Relaxed surfaces of OsPt3Co4 (P-6m2)

Miller indices refer to the conventional cell with roughly a = 5.4 Å, c = 4.2 Å. A slab's termination, or an adsorbate's site, needn't be the most stable one. Unless it was free, the lattice is the bulk crystal's, which may come from another functional.

A (0001) slab (8 Co, 2 Os and 6 Pt atoms, net moment 20.6 μB), relaxed in r2SCAN with the first 8 atoms held:
16
Lattice="5.3667 0 0 -2.6833 4.6477 0 0 0 20.7383" pbc="T T F"
Pt 2.683 0.003 5.936
Pt 1.344 2.323 5.936
Pt 4.023 2.323 5.936
Os 0 0 6.081
Co 0 1.512 8.059
Co 2.683 1.549 8.059
Co -1.374 3.892 8.059
Co 1.374 3.892 8.059
Os 0 0 10.211
Pt 2.683 0.003 10.186
Pt 1.345 2.322 10.186
Pt 4.022 2.322 10.186
Co 0 1.53 12.261
Co 2.683 1.549 12.291
Co -1.358 3.883 12.261
Co 1.358 3.883 12.261

A (0001) slab (8 Co, 2 Os and 6 Pt atoms, net moment 20.6 μB), relaxed in r2SCAN with the first 8 atoms held:
16
Lattice="5.3667 0 0 -2.6833 4.6477 0 0 0 20.7383" pbc="T T F"
Co 0 1.528 5.992
Co 2.683 1.549 5.955
Co -1.36 3.883 5.992
Co 1.36 3.883 5.992
Os 0 0 8.059
Pt 2.683 0.004 8.059
Pt 1.345 2.322 8.059
Pt 4.021 2.322 8.059
Co 0 1.52 10.181
Co 2.683 1.549 10.22
Co -1.367 3.888 10.181
Co 1.367 3.888 10.181
Os 0 0 12.158
Pt 2.683 0.001 12.317
Pt 1.342 2.324 12.317
Pt 4.024 2.324 12.317

A (0001) slab with H2O added as an adsorbate (8 Co, 2 H, 1 O, 2 Os and 6 Pt atoms, net moment 19.6 μB), relaxed in r2SCAN with the first 8 atoms held:
19
Lattice="5.3667 0 0 -2.6833 4.6477 0 0 0 20.7383" pbc="T T F"
Co 0 1.528 5.992
Co 2.683 1.549 5.955
Co -1.36 3.883 5.992
Co 1.36 3.883 5.992
Os 0 0 8.059
Pt 2.683 0.004 8.059
Pt 1.345 2.322 8.059
Pt 4.021 2.322 8.059
Co -0.004 1.496 10.186
Co 2.681 1.551 10.217
Co -1.405 3.91 10.192
Co 1.386 3.903 10.186
Os 5.353 0.008 12.209
Pt 2.679 0.004 12.297
Pt 1.335 2.327 12.3
Pt 4.02 2.326 12.297
O -2.58 4.588 14.602
H 0.997 0.309 14.67
H 2.914 3.629 14.67

A (0001) slab with H2O added as an adsorbate (8 Co, 2 H, 1 O, 2 Os and 6 Pt atoms, net moment 19.8 μB), relaxed in r2SCAN with the first 8 atoms held:
19
Lattice="5.3667 0 0 -2.6833 4.6477 0 0 0 20.7383" pbc="T T F"
Pt 2.683 0.003 5.936
Pt 1.344 2.323 5.936
Pt 4.023 2.323 5.936
Os 0 0 6.081
Co 0 1.512 8.059
Co 2.683 1.549 8.059
Co -1.374 3.892 8.059
Co 1.374 3.892 8.059
Os 0.001 0.007 10.234
Pt 2.686 0.009 10.182
Pt 1.346 2.317 10.186
Pt 4.024 2.319 10.204
Co 2.663 1.563 12.326
Co -1.356 3.909 12.262
Co 1.35 3.87 12.254
Co 0 1.549 12.367
O -0.198 1.455 14.542
H 4.245 1.745 14.607
H -0.23 0.5 14.695

A (0001) slab with NH3 added as an adsorbate (8 Co, 3 H, 1 N, 2 Os and 6 Pt atoms, net moment 19.6 μB), relaxed in r2SCAN with the first 8 atoms held:
20
Lattice="5.3667 0 0 -2.6833 4.6477 0 0 0 20.7383" pbc="T T F"
Co 0 1.528 5.992
Co 2.683 1.549 5.955
Co -1.36 3.883 5.992
Co 1.36 3.883 5.992
Os 0 0 8.059
Pt 2.683 0.004 8.059
Pt 1.345 2.322 8.059
Pt 4.021 2.322 8.059
Co 0 1.484 10.189
Co 2.683 1.549 10.214
Co -1.398 3.905 10.189
Co 1.398 3.906 10.189
Os 0 0 12.237
Pt -1.34 2.322 12.292
Pt 1.342 2.327 12.292
Pt -0.003 4.647 12.292
N 0 0 14.46
H 4.418 0.15 14.783
H 0.605 0.747 14.783
H 3.028 3.751 14.783

A (0001) slab with NH3 added as an adsorbate (8 Co, 3 H, 1 N, 2 Os and 6 Pt atoms, net moment 19.7 μB), relaxed in r2SCAN with the first 8 atoms held:
20
Lattice="5.3667 0 0 -2.6833 4.6477 0 0 0 20.7383" pbc="T T F"
Pt 2.683 0.003 5.936
Pt 1.344 2.323 5.936
Pt 4.023 2.323 5.936
Os 0 0 6.081
Co 0 1.512 8.059
Co 2.683 1.549 8.059
Co -1.374 3.892 8.059
Co 1.374 3.892 8.059
Os 0 0 10.186
Pt 2.68 0.005 10.203
Pt 1.348 2.325 10.203
Pt 4.023 2.318 10.203
Co 0.07 1.479 12.28
Co -1.438 3.848 12.28
Co 1.368 3.969 12.28
Co 2.683 1.549 12.387
N 2.683 1.549 14.462
H 3.204 0.748 14.808
H 1.73 1.499 14.808
H 3.117 2.4 14.808
